Relaxed surfaces of Y2BiO2 (I4/mmm)

Miller indices refer to the conventional cell with roughly a = 3.9 Å, c = 13.5 Å. A slab's termination, or an adsorbate's site, needn't be the most stable one. Unless it was free, the lattice is the bulk crystal's, which may come from another functional.

A (101) slab (4 Bi, 8 O and 8 Y atoms), relaxed in r2SCAN with the first 7 atoms held:
20
Lattice="3.8689 0 0 -1.9344 7.0173 0 0 0 29.2461" pbc="T T F"
O 1.934 2.175 12.299
Y 0 3.232 12.602
Y 1.934 0.586 13.855
O 0 1.642 14.158
Bi 1.934 4.884 15.088
O 1.934 1.109 16.018
Y 0 2.165 16.32
Bi 1.934 6.683 8.325
O 1.934 3.082 8.454
Y 0 4.02 8.705
Y 1.934 1.65 10.114
O 0 2.731 10.44
Bi 1.934 5.901 11.359
Y 0 6.444 17.448
O 0 0.472 17.841
Bi 1.934 3.584 19.265
O 0 6.944 19.68
Y 0 0.962 19.965
Y 0 5.457 21.163
O 1.934 6.4 21.622

A (105) slab (12 Bi, 24 O and 24 Y atoms), relaxed in r2SCAN:
60
Lattice="3.8689 0 0 0 23.5839 0 0 0 28.5786" pbc="T T F"
Bi 0 23.403 7.88
O 0 17.182 8.138
O 1.934 5.057 8.256
Y 0 15.041 8.366
Y 1.934 2.874 8.716
Y 1.934 17.77 9.043
Y 0 5.719 9.089
O 1.934 15.487 9.179
O 0 3.554 9.493
Bi 1.934 8.616 9.747
Bi 0 20.645 9.789
O 0 13.671 10.104
Y 0 11.373 10.595
O 1.934 2.073 10.726
Y 1.934 23.434 10.85
Y 1.934 14.303 11.161
O 1.934 12.108 11.365
Y 0 2.678 11.603
O 0 0.471 11.796
Bi 0 17.403 11.843
Bi 1.934 5.519 12.132
O 0 10.558 12.589
Y 0 8.314 12.827
Y 1.934 20.217 12.849
O 1.934 22.422 12.826
Y 1.934 11.18 13.484
O 1.934 8.98 13.727
Y 0 23.014 13.745
O 0 20.784 13.796
Bi 0 14.077 14.012
Bi 1.934 2.258 14.566
Y 1.934 16.906 14.833
O 1.934 19.136 14.783
O 0 7.356 14.852
Y 0 5.156 15.094
Y 0 19.703 15.73
Y 1.934 8.022 15.752
O 0 17.498 15.753
O 1.934 5.778 15.989
Bi 0 10.817 16.446
Bi 1.934 22.517 16.736
O 1.934 15.864 16.783
Y 1.934 13.658 16.976
O 0 4.228 17.214
Y 0 2.033 17.418
Y 0 16.486 17.728
O 0 14.263 17.852
Y 1.934 4.963 17.984
O 1.934 2.665 18.475
Bi 0 7.72 18.832
Bi 1.934 19.275 18.789
O 1.934 12.781 19.086
O 0 0.849 19.4
Y 1.934 10.617 19.49
Y 0 22.149 19.536
Y 0 13.462 19.863
Y 1.934 1.295 20.212
O 0 11.278 20.322
O 1.934 22.737 20.441
Bi 1.934 16.516 20.699
